Relaxed crystal structures

Na4Nb3SbO12 (R3c), relaxed in r2SCAN:
{"group": "R3c", "cell": {"a": 10.961, "c": 13.611}, "sites": [["Na", "6a", 0, 0, 0.271], ["Na", "18b", 0.5, -0.0006, 0.273], ["Sb", "6a", 0, 0, 0.0089], ["Nb", "18b", 0.5025, 0.0068, 0.0163], ["O", "18b", 0.9509, 0.8318, 0.0889], ["O", "18b", 0.4508, 0.8318, 0.0893], ["O", "18b", 0.9503, 0.3327, 0.0893], ["O", "18b", 0.4498, 0.3315, 0.0888]]}

K4Nb3SbO12 (R3m), relaxed in r2SCAN:
{"group": "R3m", "cell": {"a": 11.303, "c": 6.927}, "sites": [["K", "3a", 0, 0, 0.513], ["K", "9b", 0.5001, 0.4999, 0.5135], ["Sb", "3a", 0, 0, 0.0081], ["Nb", "9b", 0.4964, 0.5036, 0.0227], ["O", "9b", 0.0835, 0.9165, 0.1736], ["O", "9b", 0.5834, 0.4166, 0.1735], ["O", "18c", 0.3343, 0.917, 0.1718]]}

K4Nb3SbO12 (R-3m), relaxed in r2SCAN:
{"group": "R-3m", "cell": {"a": 5.639, "c": 27.618}, "sites": [["K", "6c", 0, 0, 0.1248], ["K", "6c", 0, 0, 0.3748], ["Nb", "3a", 0, 0, 0], ["Nb", "6c", 0, 0, 0.2495], ["Sb", "3b", 0, 0, 0.5], ["O", "18h", 0.1662, 0.8338, 0.4584], ["O", "18h", 0.1662, 0.8338, 0.7084]]}

Rb4Nb3SbO12 (R-3m), relaxed in r2SCAN:
{"group": "R-3m", "cell": {"a": 5.705, "c": 27.94}, "sites": [["Rb", "6c", 0, 0, 0.1249], ["Rb", "6c", 0, 0, 0.3748], ["Nb", "3a", 0, 0, 0], ["Nb", "6c", 0, 0, 0.2496], ["Sb", "3b", 0, 0, 0.5], ["O", "18h", 0.1662, 0.8338, 0.7084], ["O", "18h", 0.1666, 0.8334, 0.4583]]}

Rb4Ta3SbO12 (R3m), relaxed in r2SCAN:
{"group": "R3m", "cell": {"a": 11.402, "c": 6.984}, "sites": [["Rb", "3a", 0, 0, 0.508], ["Rb", "9b", 0.5, 0.5, 0.5082], ["Sb", "3a", 0, 0, 0.0061], ["Ta", "9b", 0.498, 0.502, 0.014], ["O", "9b", 0.0836, 0.9164, 0.1725], ["O", "9b", 0.5831, 0.4169, 0.1716], ["O", "18c", 0.3346, 0.9173, 0.1707]]}

Rb4Ta3SbO12 (R3m), relaxed in HSE06:
{"group": "R3m", "cell": {"a": 11.386, "c": 6.975}, "sites": [["Rb", "3a", 0, 0, 0.508], ["Rb", "9b", 0.5, 0.5, 0.5082], ["Sb", "3a", 0, 0, 0.0058], ["Ta", "9b", 0.4977, 0.5023, 0.0151], ["O", "9b", 0.0836, 0.9164, 0.172], ["O", "9b", 0.5832, 0.4168, 0.1712], ["O", "18c", 0.335, 0.9174, 0.1697]]}

Rb4Ta3SbO12 (Pm), relaxed in r2SCAN:
{"group": "Pm", "cell": {"a": 5.704, "b": 5.702, "c": 8.061, "beta": 89.99}, "sites": [["Sb", "1a", 0.002, 0, 0.001], ["Ta", "1b", 0.5021, 0.5, 0.0066], ["Ta", "1a", 0.0137, 0, 0.501], ["Ta", "1b", 0.5137, 0.5, 0.5066], ["Rb", "1a", 0.5035, 0, 0.2519], ["Rb", "1a", 0.5035, 0, 0.752], ["Rb", "1b", 0.0034, 0.5, 0.252], ["Rb", "1b", 0.0039, 0.5, 0.752], ["O", "1a", 0.0005, 0, 0.2514], ["O", "1a", 0.0006, 0, 0.7501], ["O", "1b", 0.5003, 0.5, 0.2488], ["O", "1b", 0.5005, 0.5, 0.7489], ["O", "2c", 0.2526, 0.2504, 0.0006], ["O", "2c", 0.7512, 0.251, 0.0006], ["O", "2c", 0.2469, 0.2486, 0.5006], ["O", "2c", 0.7469, 0.2514, 0.5006]]}

Na4Nb3SbO12 (R-3), relaxed in r2SCAN:
{"group": "R-3", "cell": {"a": 5.482, "c": 27.086}, "sites": [["Na", "6c", 0, 0, 0.1241], ["Na", "6c", 0, 0, 0.3744], ["Nb", "3a", 0, 0, 0], ["Nb", "6c", 0, 0, 0.2493], ["Sb", "3b", 0, 0, 0.5], ["O", "18f", 0.0011, 0.4363, 0.3751], ["O", "18f", 0.002, 0.5705, 0.1251]]}

Rb4Ta3SbO12 (C2), relaxed in r2SCAN:
{"group": "C2", "cell": {"a": 9.651, "b": 8.541, "c": 8.126, "beta": 95.54}, "sites": [["Sb", "2a", 0, 0.187, 0], ["Ta", "2a", 0, 0.8106, 0], ["Ta", "4c", 0.2636, 0.0001, 0.1931], ["Rb", "4c", 0.6608, 0.0012, 0.2403], ["Rb", "2b", 0, 0.2371, 0.5], ["Rb", "2b", 0, 0.7716, 0.5], ["O", "4c", 0.1216, 0.0055, 0.9431], ["O", "4c", 0.1221, 0.1716, 0.2092], ["O", "4c", 0.1214, 0.8363, 0.2099], ["O", "4c", 0.3313, 0.0064, 0.4087], ["O", "4c", 0.3863, 0.1656, 0.1017], ["O", "4c", 0.3884, 0.8467, 0.1031]]}

Rb4Ta3SbO12 (R-3m), relaxed in r2SCAN:
{"group": "R-3m", "cell": {"a": 7.56, "c": 18.434}, "sites": [["Sb", "3a", 0, 0, 0], ["Ta", "9d", 0.5, 0, 0.5], ["Rb", "3b", 0, 0, 0.5], ["Rb", "9e", 0.5, 0, 0], ["O", "18h", 0.8756, 0.1244, 0.0626], ["O", "18h", 0.1229, 0.8771, 0.187]]}
